Relaxed structures from a DFT study of these cases:
- an As dangling bond (backed by two Ga and one In) with added F near the interface of Al2O3 on In0.5Ga0.5As(110)
- an As dangling bond (backed by two Ga and one In) near the interface of Al2O3 on In0.5Ga0.5As(110)

They can include metastable forms and reference structures, such as a clean host or a free molecule. Learned potentials proposed many of the starting structures, and made any amorphous part.

A periodic cell (Al60As54FGa30H3In24O90), relaxed in r2SCAN:
262
Lattice="11.849 0 0 0 12.4576 0 0.4713 -0.3127 30.4117" pbc="T T T"
As 1.651 4.126 0.193
As 1.69 8.256 0.245
As 7.365 8.356 0.198
As 1.651 12.429 0.32
As 7.726 4.288 0.424
Ga 3.108 6.148 0.526
As 7.669 12.348 0.464
Ga 8.865 6.514 0.642
Ga 8.876 10.207 0.685
Ga 2.737 2.078 0.931
Ga 2.779 10.322 0.887
Ga 8.681 2.021 1.11
In 0.208 4.191 2.382
In 0.221 8.29 2.408
In 6.077 0.028 2.52
F 7.385 2.127 2.538
In 6.106 4.164 2.534
In 6.042 8.274 2.455
In 0.148 12.417 2.471
As 4.419 6.225 2.628
As 10.404 6.263 2.567
As 10.398 10.344 2.63
As 4.473 10.386 2.648
As 4.421 2.112 2.671
As 10.509 2.098 2.732
As 1.697 -0.009 4.641
As 1.682 4.174 4.607
As 1.707 8.309 4.608
As 7.627 8.306 4.589
As 7.656 -0.021 4.686
Ga 3.044 2.082 4.704
Ga 9.005 2.088 4.7
As 7.662 4.217 4.69
Ga 3.091 6.212 4.667
Ga 9.036 6.258 4.664
Ga 3.078 10.373 4.673
Ga 9.004 10.355 4.665
In 0.108 0.006 6.711
In 6.042 0.004 6.736
In 0.113 4.154 6.7
In 6.051 4.173 6.743
As 4.43 6.24 6.744
As 10.378 6.245 6.746
In 0.126 8.31 6.687
In 6.054 8.296 6.685
As 4.45 10.381 6.729
As 10.366 10.384 6.732
As 4.442 2.093 6.767
As 10.363 2.086 6.789
As 1.707 -0.002 8.797
As 7.632 0.002 8.837
Ga 3.071 2.077 8.831
Ga 9.006 2.07 8.847
As 1.694 4.148 8.802
As 7.637 4.146 8.842
Ga 3.059 6.222 8.789
Ga 9.012 6.216 8.818
As 1.697 8.305 8.786
As 7.644 8.293 8.78
Ga 3.07 10.371 8.768
Ga 8.994 10.377 8.779
As 4.446 6.201 10.827
As 4.469 10.359 10.793
As 10.344 10.375 10.845
In 6.025 0.001 10.91
In 11.961 -0.009 10.877
As 4.426 2.064 10.918
As 10.35 2.066 10.932
In 6.043 4.127 10.923
In 11.97 4.124 10.905
As 10.368 6.206 10.902
In 6.045 8.266 10.854
In 11.954 8.297 10.871
As 1.751 -0.064 12.931
Ga 3.099 6.192 12.879
As 1.746 8.278 12.914
Ga 3.144 10.341 12.853
Ga 8.9 10.373 12.851
As 7.576 0.008 13.019
Ga 3.104 2.028 13.025
Ga 8.966 2.052 13.002
As 1.752 4.112 12.965
As 7.596 4.134 13.04
Ga 8.992 6.19 12.973
As 7.606 8.25 12.955
In 11.843 -0.108 14.867
As 10.255 10.297 14.854
As 4.564 10.395 14.859
As 10.439 2.047 15.002
As 4.371 6.173 14.983
As 10.431 6.178 15.004
In 5.996 8.221 15.042
In 11.938 8.335 14.953
In 12.031 4.099 15.054
As 4.442 2.013 15.161
In 6 4.099 15.158
In 6.206 0.001 15.304
Ga 2.608 6.455 16.694
Ga 3.024 10.326 16.731
As 1.604 -0.086 16.913
Ga 8.905 10.25 16.921
Ga 2.791 2.034 17.024
As 7.923 3.817 17.002
Ga 9.021 6.007 17.017
As 7.568 8.047 17.16
As 1.391 8.497 17.151
Ga 9.617 1.735 17.346
As 1.496 4.26 17.323
As 7.798 -0.033 17.421
H 4.008 10.464 17.96
H 7.163 4.002 18.3
O 3.586 6.61 18.326
O 10.323 9.969 18.266
O 10.834 2.8 18.459
O 3.397 1.423 18.885
O 9.979 5.52 18.856
O 10.465 0.467 19.01
O 4.979 4.029 19.126
Al 11.351 4.421 19.111
Al 10.977 11.32 19.191
Al 2.102 0.112 19.281
Al 3.791 5.248 19.398
Al 3.865 7.811 19.581
Al 7.037 8.411 19.606
O 5.158 8.996 19.56
Al 9.742 9.068 19.704
O 8.05 9.84 19.666
O 0.788 11.153 19.711
O 8.76 7.628 19.86
Al 11.169 1.795 19.97
Al 4.026 2.645 19.989
O 6.27 11.529 20.046
O 2.774 4.045 20.226
O 3.195 11.242 20.232
O 1.105 1.329 20.264
Al 8.998 5.996 20.253
O 2.294 8.324 20.338
Al 4.855 10.582 20.319
O 5.94 2.254 20.386
Al 6.247 3.971 20.38
O 0.701 5.655 20.401
O 7.347 5.349 20.527
O 4.522 6.46 20.52
Al 1.877 10.069 20.516
O 11.29 8.506 20.634
Al 6.319 0.634 20.75
O 10.933 3.57 20.744
O 10.073 10.711 20.745
Al 8.1 11.156 20.759
Al 0.783 7.353 20.891
O 8.05 0.482 21.099
O 6.692 7.905 21.373
Al 1.658 4.569 21.495
Al 5.941 6.273 21.598
O 10.663 1.142 21.679
O 3.551 2.098 21.667
Al 1.858 1.741 21.797
O 5.444 4.448 21.901
O 9.818 5.892 21.872
Al 11.176 9.906 21.959
O 5.25 0.365 22.066
O 1.184 9.917 22.132
O 4.982 10.145 22.086
Al 9.006 1.361 22.238
Al 10.195 4.157 22.25
O 7.763 10.433 22.381
O 1.134 3.156 22.518
Al 6.454 9.21 22.535
O 8.733 3.095 22.602
O 2.629 5.392 22.709
O 0.568 7.028 22.7
O 1.405 0.449 22.946
Al 4.824 1.915 23
Al 10.628 7.097 23.01
Al 11.457 0.371 23.06
O 5.207 6.538 23.167
O 10.413 8.825 23.151
Al 4.761 11.56 23.233
Al 4.331 4.973 23.337
O 11.033 11.186 23.287
O 8.938 0.384 23.713
O 11.126 4.348 23.72
Al 1.973 9.602 23.689
O 2.9 8.119 23.801
O 6.45 1.907 23.894
Al 1.967 6.565 23.914
Al 7.964 11.328 23.941
O 4.272 3.361 24.04
O 4.074 0.677 24.134
Al 7.587 3.247 24.116
O 3.215 10.827 24.104
O 6.135 8.691 24.166
O 6.268 11.642 24.179
Al 0.454 2.943 24.301
O 11.171 1.509 24.365
Al 4.532 7.595 24.392
Al 2.338 0.522 24.469
O 6.904 4.706 24.636
O 10.131 6.67 24.635
Al 10.721 9.97 24.582
O 2.055 2.192 24.947
O 3.602 5.969 24.905
O 0.698 9.597 24.875
O 8.87 10.207 24.937
Al 6.025 0.598 25.302
Al 9.479 1.222 25.255
O 8.816 2.877 25.345
Al 11.233 5.288 25.272
O 0.913 6.343 25.389
Al 3.688 2.737 25.576
O 12.083 3.793 25.855
Al 6.563 8.457 25.882
Al 3.329 10.968 25.94
O 2.064 -0.255 26.008
O 7.742 0.423 25.986
O 7.531 6.959 26.057
O 4.84 8.093 26.113
Al 9.279 6.977 26.174
O 5.006 1.749 26.328
Al 6.854 5.26 26.273
O 4.937 11.408 26.269
O 10.791 10.227 26.354
Al 3.788 5.55 26.64
O 2.986 3.935 26.735
Al 0.682 9.849 26.736
O 10.213 5.6 26.778
O 2.547 9.616 26.753
Al 8.988 10.042 26.765
O 10.099 1.413 26.884
O 7.138 9.769 26.903
O 5.379 5.364 27.078
Al 1.192 6.748 27.143
Al 9.01 3.003 27.164
Al 1.311 3.605 27.246
O 9.448 8.317 27.296
O 2.91 6.9 27.439
O 7.756 4.279 27.463
Al 3.755 8.503 27.491
O 12.163 8.203 27.59
Al 5.758 10.69 27.669
Al 1.752 0.256 27.788
Al 7.942 0.29 27.79
O 0.953 1.923 27.805
O 0.597 11.304 27.91
O 9.118 11.411 27.91
O 0.749 5.209 27.96
Al 4.949 1.176 28.084
O 6.257 -0.154 28.246
O 3.386 0.494 28.23
Al 11.09 1.778 28.295
O 8.033 1.968 28.273
O 10.417 3.452 28.354
Al 10.861 5.152 28.376
O 4.739 9.533 28.454
Al 10.669 8.211 28.627
Al 10.797 11.391 28.703
Al 6.946 3.3 28.83
O 5.421 2.549 29.011
O 10.885 0.516 29.415
O 10.517 6.566 29.367
O 10.601 9.763 29.487
H 4.635 5.884 29.782

A periodic cell (Al60As54FGa30H3In24O90, charge -1, net moment 1 μB), relaxed in r2SCAN:
262
Lattice="11.849 0 0 0 12.4576 0 0.4713 -0.3127 30.4117" pbc="T T T"
As 1.619 4.178 0.156
As 1.613 8.311 0.187
As 7.337 8.367 0.179
As 1.623 0.032 0.289
As 7.678 4.34 0.42
Ga 3.052 6.252 0.512
As 7.717 12.356 0.587
Ga 8.852 6.545 0.65
Ga 8.885 10.17 0.689
Ga 2.706 2.148 0.915
Ga 2.728 10.365 0.858
Ga 8.656 2.136 1.116
In 0.121 -0.014 2.449
In 0.187 4.219 2.364
In 0.21 8.313 2.409
F 7.349 2.145 2.515
In 6.013 8.29 2.453
In 5.975 0.053 2.559
In 6.05 4.21 2.55
As 4.385 6.246 2.606
As 10.388 6.282 2.563
As 4.426 10.382 2.617
As 10.383 10.355 2.63
As 4.38 2.144 2.654
As 10.483 2.121 2.716
As 1.675 -0.001 4.612
As 1.663 4.192 4.589
As 1.694 8.313 4.6
As 7.609 8.315 4.577
As 7.63 -0.013 4.656
Ga 3.009 2.103 4.696
Ga 8.976 2.108 4.696
As 7.641 4.224 4.672
Ga 3.074 6.241 4.662
Ga 9.011 6.274 4.665
Ga 3.053 10.389 4.668
Ga 8.979 10.375 4.673
In 6.028 0.005 6.726
In 11.946 0.004 6.695
As 4.426 2.088 6.748
In 6.037 4.17 6.734
In 11.943 4.154 6.683
As 4.422 6.232 6.735
As 10.365 6.24 6.739
In 0.111 8.31 6.681
In 6.038 8.296 6.679
As 4.438 10.377 6.715
As 10.356 10.379 6.724
As 10.352 2.077 6.769
As 1.703 -0.008 8.779
As 7.627 -0.002 8.818
Ga 3.064 2.076 8.816
Ga 9.003 2.067 8.832
As 1.689 4.144 8.783
As 7.634 4.138 8.828
Ga 3.054 6.221 8.78
Ga 9.002 6.217 8.809
As 1.695 8.301 8.774
As 7.638 8.29 8.772
Ga 3.068 10.371 8.762
Ga 8.99 10.378 8.776
As 4.446 6.194 10.822
In 6.044 8.262 10.847
As 4.471 10.353 10.79
As 10.345 10.366 10.841
In 6.029 -0.003 10.9
In 11.965 -0.018 10.864
As 4.425 2.056 10.907
As 10.355 2.056 10.914
In 6.042 4.121 10.908
In 11.971 4.118 10.887
As 10.37 6.198 10.895
In 11.959 8.292 10.861
Ga 8.909 10.371 12.85
As 1.754 -0.071 12.925
Ga 3.102 6.189 12.872
As 1.75 8.276 12.91
Ga 3.155 10.338 12.854
As 7.581 0.005 13.011
Ga 3.109 2.021 13.015
Ga 8.976 2.047 12.981
As 1.757 4.106 12.954
As 7.602 4.128 13.027
Ga 8.996 6.188 12.964
As 7.611 8.245 12.952
In 11.852 -0.112 14.864
As 10.261 10.294 14.86
As 4.576 10.397 14.865
As 10.453 2.049 14.982
In 12.043 4.1 15.044
As 4.374 6.169 14.982
As 10.44 6.177 15.002
In 6.001 8.218 15.037
In 11.951 8.335 14.953
In 5.999 4.092 15.137
As 4.45 2.001 15.159
In 6.234 -0.002 15.308
Ga 2.615 6.448 16.694
Ga 3.039 10.322 16.737
As 1.606 -0.097 16.924
Ga 8.919 10.258 16.927
Ga 2.802 2.018 17.022
As 7.922 3.831 16.99
Ga 9.028 6.017 17.009
As 7.575 8.052 17.163
As 1.402 8.491 17.157
Ga 9.593 1.768 17.302
As 1.502 4.248 17.325
As 7.812 -0.021 17.444
H 4.016 10.459 17.975
H 7.179 3.982 18.302
O 3.594 6.6 18.329
O 10.335 9.955 18.278
O 10.822 2.782 18.456
O 3.408 1.411 18.897
O 9.986 5.509 18.861
O 10.472 0.444 19.041
O 4.989 4.019 19.134
Al 11.35 4.4 19.098
Al 10.99 11.305 19.203
Al 2.11 0.102 19.288
Al 3.798 5.237 19.399
Al 3.872 7.801 19.584
Al 7.046 8.4 19.611
O 5.167 8.985 19.568
Al 9.751 9.058 19.714
O 8.058 9.829 19.675
O 0.799 11.138 19.726
O 8.77 7.617 19.875
Al 11.172 1.779 19.968
Al 4.033 2.636 19.997
O 6.277 11.516 20.059
O 2.784 4.036 20.233
O 3.204 11.235 20.246
O 1.114 1.32 20.273
Al 9.009 5.984 20.258
Al 4.862 10.571 20.324
O 5.947 2.247 20.402
Al 6.254 3.964 20.39
O 0.717 5.651 20.413
O 2.307 8.316 20.351
O 7.356 5.34 20.536
O 4.53 6.45 20.523
Al 1.89 10.06 20.531
O 11.301 8.495 20.647
O 10.945 3.56 20.742
Al 6.325 0.624 20.757
O 10.08 10.694 20.758
Al 8.11 11.148 20.763
Al 0.795 7.345 20.899
O 8.055 0.473 21.11
O 6.699 7.898 21.381
Al 1.668 4.561 21.499
Al 5.947 6.267 21.605
O 10.675 1.142 21.693
O 3.555 2.094 21.678
Al 1.863 1.733 21.805
O 5.452 4.444 21.91
O 9.831 5.881 21.879
Al 11.187 9.896 21.969
O 5.248 0.357 22.07
O 1.197 9.91 22.148
O 4.985 10.134 22.093
Al 9.016 1.354 22.24
Al 10.214 4.145 22.252
O 7.771 10.426 22.386
O 1.141 3.15 22.525
Al 6.461 9.204 22.542
O 8.746 3.089 22.604
O 2.637 5.385 22.716
O 0.577 7.023 22.709
O 1.416 0.442 22.96
Al 4.829 1.91 23.007
Al 10.638 7.09 23.017
Al 11.467 0.365 23.069
O 5.21 6.535 23.173
O 10.422 8.818 23.162
Al 4.763 11.551 23.237
Al 4.338 4.968 23.345
O 11.041 11.18 23.293
O 8.95 0.379 23.716
O 11.136 4.335 23.731
Al 1.983 9.602 23.709
O 2.906 8.116 23.813
O 6.458 1.901 23.891
Al 1.974 6.559 23.919
Al 7.971 11.325 23.945
O 4.087 0.671 24.148
Al 7.596 3.24 24.115
O 4.282 3.356 24.051
O 3.226 10.825 24.126
O 6.14 8.685 24.173
O 6.274 11.634 24.175
Al 0.469 2.937 24.316
O 11.183 1.502 24.378
Al 4.537 7.59 24.402
Al 2.347 0.515 24.489
O 6.916 4.702 24.63
O 10.138 6.659 24.639
Al 10.724 9.969 24.59
O 3.607 5.964 24.912
O 0.7 9.595 24.885
O 8.874 10.204 24.942
O 2.068 2.189 24.951
Al 6.016 0.586 25.301
Al 9.494 1.222 25.252
O 8.825 2.873 25.346
Al 11.242 5.277 25.283
O 0.919 6.336 25.39
Al 3.696 2.736 25.59
O 12.095 3.784 25.871
Al 6.568 8.452 25.889
O 2.069 -0.254 26.031
O 7.742 0.417 25.974
Al 3.345 10.983 25.971
O 7.536 6.955 26.057
O 4.846 8.089 26.122
Al 9.285 6.971 26.177
O 5.023 1.751 26.333
Al 6.86 5.256 26.266
O 4.963 11.425 26.277
O 10.792 10.242 26.359
Al 3.789 5.547 26.648
O 2.989 3.932 26.746
Al 0.687 9.855 26.743
O 10.21 5.588 26.781
O 2.557 9.621 26.761
Al 8.993 10.039 26.773
O 10.088 1.397 26.892
O 7.146 9.765 26.905
O 5.384 5.354 27.07
Al 1.194 6.752 27.144
Al 9.014 3.004 27.167
Al 1.317 3.604 27.279
O 9.456 8.315 27.291
O 2.913 6.901 27.437
O 7.759 4.276 27.456
Al 3.758 8.504 27.503
O 12.159 8.206 27.571
Al 5.779 10.694 27.678
Al 1.763 0.241 27.85
Al 7.963 0.302 27.763
O 0.959 1.911 27.815
O 0.596 11.293 27.921
O 9.106 11.404 27.933
O 0.744 5.22 27.956
Al 4.972 1.168 28.089
O 3.421 0.462 28.214
O 6.295 -0.159 28.273
Al 11.095 1.771 28.298
O 8.033 1.971 28.276
O 10.422 3.446 28.35
Al 10.86 5.15 28.385
O 4.75 9.543 28.449
Al 10.679 8.207 28.628
Al 10.797 11.384 28.712
Al 6.943 3.311 28.828
O 5.424 2.55 29.008
O 10.869 0.511 29.413
O 10.512 6.568 29.362
O 10.597 9.757 29.485
H 4.597 5.949 29.776

A periodic cell (Al60As54FGa30H3In24O90, charge -2), relaxed in r2SCAN:
262
Lattice="11.849 0 0 0 12.4576 0 0.4713 -0.3127 30.4117" pbc="T T T"
As 1.779 4.216 0.101
As 1.748 0.082 0.243
As 1.676 8.312 0.168
As 7.341 8.312 0.196
As 7.361 12.256 0.159
As 7.796 4.106 0.49
Ga 3.167 6.303 0.48
Ga 8.775 6.431 0.682
Ga 8.76 10.247 0.704
Ga 2.902 2.193 0.845
Ga 2.821 10.37 0.767
Ga 8.976 1.483 0.922
In 0.317 4.308 2.289
In 0.197 0.031 2.422
F 8.958 0.23 2.41
In 0.229 8.346 2.37
In 6.096 -0.021 2.461
In 6.105 4.243 2.48
As 10.438 6.294 2.523
In 6.047 8.296 2.459
As 10.442 10.375 2.546
As 4.555 2.116 2.634
As 10.631 2.239 2.599
As 4.441 6.247 2.611
As 4.461 10.388 2.598
As 1.76 0.006 4.58
As 7.621 0.034 4.645
Ga 9.09 2.084 4.587
As 1.749 4.188 4.552
As 7.702 4.169 4.595
Ga 9.062 6.253 4.605
As 1.738 8.307 4.564
As 7.683 8.33 4.556
Ga 9.037 10.433 4.594
Ga 3.115 2.101 4.654
Ga 3.127 6.245 4.66
Ga 3.102 10.382 4.651
In 0.15 0.014 6.645
In 0.148 4.153 6.628
In 0.137 8.318 6.63
In 6.101 8.304 6.646
In 6.061 0.01 6.72
As 4.467 2.094 6.749
As 10.396 2.082 6.718
In 6.1 4.154 6.669
As 4.494 6.231 6.723
As 10.402 6.232 6.705
As 4.483 10.372 6.707
As 10.391 10.397 6.686
As 1.722 8.3 8.739
Ga 3.099 10.37 8.739
Ga 9.037 10.391 8.747
As 1.736 -0.003 8.755
As 7.662 0.004 8.813
Ga 3.087 2.088 8.799
Ga 9.042 2.072 8.789
As 7.672 4.143 8.792
As 1.716 4.157 8.76
Ga 3.097 6.227 8.752
Ga 9.044 6.22 8.778
As 7.685 8.299 8.758
In 11.994 -0.01 10.836
As 4.472 6.204 10.812
In 6.075 8.272 10.822
In 11.989 8.296 10.829
As 4.494 10.361 10.78
As 10.375 10.373 10.831
In 6.057 0.007 10.883
As 4.447 2.066 10.898
As 10.382 2.064 10.893
In 6.071 4.128 10.867
In 11.996 4.129 10.863
As 10.393 6.207 10.885
Ga 3.173 10.35 12.841
Ga 8.931 10.383 12.837
As 1.769 -0.059 12.915
As 1.769 4.12 12.948
Ga 3.122 6.2 12.861
Ga 9.011 6.198 12.949
As 1.765 8.286 12.895
As 7.627 8.257 12.945
As 7.598 0.016 13.006
Ga 3.125 2.035 13.002
Ga 8.998 2.057 12.961
As 7.618 4.136 13.004
In 11.864 -0.099 14.855
In 11.953 8.342 14.93
As 10.264 10.307 14.863
As 4.581 10.41 14.865
As 10.459 2.061 14.983
In 12.047 4.118 15.039
As 4.385 6.184 14.981
As 10.432 6.191 15.006
In 6.012 8.235 15.029
In 6.015 4.107 15.114
As 4.46 2.019 15.153
In 6.24 0.012 15.298
Ga 2.622 6.467 16.694
Ga 3.036 10.324 16.733
As 1.617 -0.082 16.918
Ga 8.906 10.277 16.925
Ga 2.808 2.036 17.015
As 7.919 3.851 16.99
Ga 9.01 6.043 17.016
As 1.39 8.501 17.14
As 7.551 8.078 17.188
Ga 9.588 1.781 17.304
As 1.503 4.269 17.328
As 7.799 -0.006 17.448
H 3.991 10.427 17.985
H 7.154 3.996 18.291
O 3.588 6.637 18.341
O 10.303 9.975 18.293
O 10.807 2.812 18.462
O 3.397 1.435 18.895
O 9.968 5.535 18.881
O 10.464 0.471 19.032
O 4.974 4.05 19.149
Al 11.34 4.429 19.104
Al 10.959 11.326 19.215
Al 2.094 0.127 19.287
Al 3.783 5.271 19.412
Al 3.847 7.837 19.603
O 5.136 9.03 19.64
Al 7.009 8.431 19.654
Al 9.713 9.079 19.726
O 8.023 9.856 19.71
O 0.776 11.163 19.714
O 8.729 7.639 19.898
Al 11.162 1.803 19.968
Al 4.008 2.662 19.998
O 6.244 11.547 20.108
O 2.769 4.067 20.241
O 1.099 1.346 20.268
Al 8.985 6.006 20.275
O 3.177 11.258 20.27
O 5.922 2.275 20.427
Al 6.226 3.994 20.416
O 0.696 5.679 20.422
O 2.275 8.342 20.358
Al 4.833 10.609 20.423
O 4.512 6.485 20.54
Al 1.855 10.086 20.532
O 7.333 5.365 20.561
O 11.263 8.514 20.646
O 10.959 3.581 20.746
Al 6.303 0.657 20.801
O 10.048 10.722 20.77
Al 8.07 11.175 20.798
Al 0.762 7.371 20.917
O 8.037 0.506 21.126
O 6.671 7.931 21.432
Al 1.644 4.58 21.507
Al 5.915 6.298 21.64
O 10.654 1.16 21.69
O 3.531 2.098 21.665
Al 1.837 1.742 21.815
O 5.418 4.479 21.93
O 9.82 5.896 21.888
Al 11.141 9.905 21.977
O 5.258 0.385 22.136
O 1.143 9.917 22.137
O 4.96 10.191 22.194
Al 9.004 1.384 22.256
Al 10.233 4.169 22.254
O 7.715 10.471 22.431
O 1.132 3.167 22.536
O 8.759 3.129 22.598
Al 6.424 9.228 22.606
O 2.598 5.424 22.718
O 0.545 7.056 22.726
O 1.364 0.445 22.939
Al 4.788 1.945 23.01
Al 10.607 7.099 23.045
Al 11.426 0.372 23.073
O 5.17 6.562 23.205
O 10.364 8.824 23.159
O 10.999 11.185 23.305
Al 4.287 4.999 23.361
Al 4.745 11.616 23.364
O 8.935 0.412 23.73
O 11.133 4.354 23.742
Al 1.918 9.615 23.701
O 2.876 8.15 23.843
O 6.482 2.009 23.861
Al 1.938 6.585 23.947
O 4.236 3.379 24.044
Al 7.954 11.362 23.987
O 4.018 0.728 24.148
Al 7.65 3.33 24.106
O 3.082 10.914 24.111
O 6.095 8.707 24.232
Al 0.455 2.934 24.338
O 6.278 11.769 24.286
O 11.157 1.514 24.378
Al 2.294 0.447 24.48
Al 4.499 7.604 24.453
O 6.947 4.762 24.645
Al 10.682 9.961 24.596
O 10.104 6.664 24.662
O 3.551 5.971 24.919
O 0.651 9.574 24.889
O 2.019 2.142 24.954
O 8.83 10.21 24.958
Al 6.233 0.827 25.265
Al 9.502 1.245 25.3
Al 11.218 5.277 25.309
O 8.833 2.91 25.36
O 0.881 6.35 25.415
Al 3.647 2.694 25.56
O 12.081 3.784 25.889
O 7.841 0.494 26.012
Al 6.516 8.447 25.952
Al 3.174 10.911 25.99
O 1.924 12.158 26.028
O 7.496 6.955 26.104
Al 9.247 6.963 26.206
O 4.806 8.028 26.187
O 4.814 11.007 26.208
O 5.069 1.79 26.27
Al 6.84 5.25 26.307
O 10.747 10.198 26.354
O 2.954 3.896 26.73
Al 3.744 5.523 26.651
O 10.175 5.574 26.795
O 2.436 9.557 26.83
Al 0.601 9.828 26.788
Al 8.961 10.025 26.791
O 10.139 1.466 26.917
O 5.336 5.289 27.049
O 7.124 9.746 26.962
Al 8.993 3.009 27.2
Al 1.151 6.752 27.182
Al 1.293 3.598 27.312
O 9.41 8.303 27.32
O 7.733 4.275 27.506
O 2.871 6.864 27.462
O 12.086 8.182 27.617
Al 3.703 8.483 27.563
Al 5.675 10.624 27.66
Al 1.7 0.244 27.855
Al 7.887 0.258 27.875
O 0.915 1.92 27.888
O 9.128 11.432 27.877
O 6.149 -0.154 28.022
O 3.378 0.516 28.027
Al 4.935 1.202 28.009
O 0.705 5.21 27.977
O 0.497 11.323 27.963
O 8.002 1.957 28.271
Al 11.057 1.803 28.367
O 10.383 3.463 28.416
Al 10.823 5.157 28.409
O 4.699 9.491 28.551
Al 10.604 8.197 28.68
Al 10.726 11.396 28.775
Al 6.94 3.283 28.909
O 5.401 2.516 29.016
O 10.468 6.553 29.389
O 10.761 0.554 29.53
O 10.541 9.765 29.494
H 4.744 6.037 29.777
